Relaxed crystal structures

Cu2GeO3 (Cc), relaxed in B3LYP:
{"group": "Cc", "cell": {"a": 5.89, "b": 10.681, "c": 5.427, "beta": 109.27}, "sites": [["Cu", "4a", 0, 0.1139, 0], ["Cu", "4a", 0.183, 0.1915, 0.6065], ["Ge", "4a", 0.5543, 0.0829, 0.4363], ["O", "4a", 0.1768, 0.464, 0.277], ["O", "4a", 0.1766, 0.2732, 0.906], ["O", "4a", 0.2422, 0.0818, 0.3621]]}
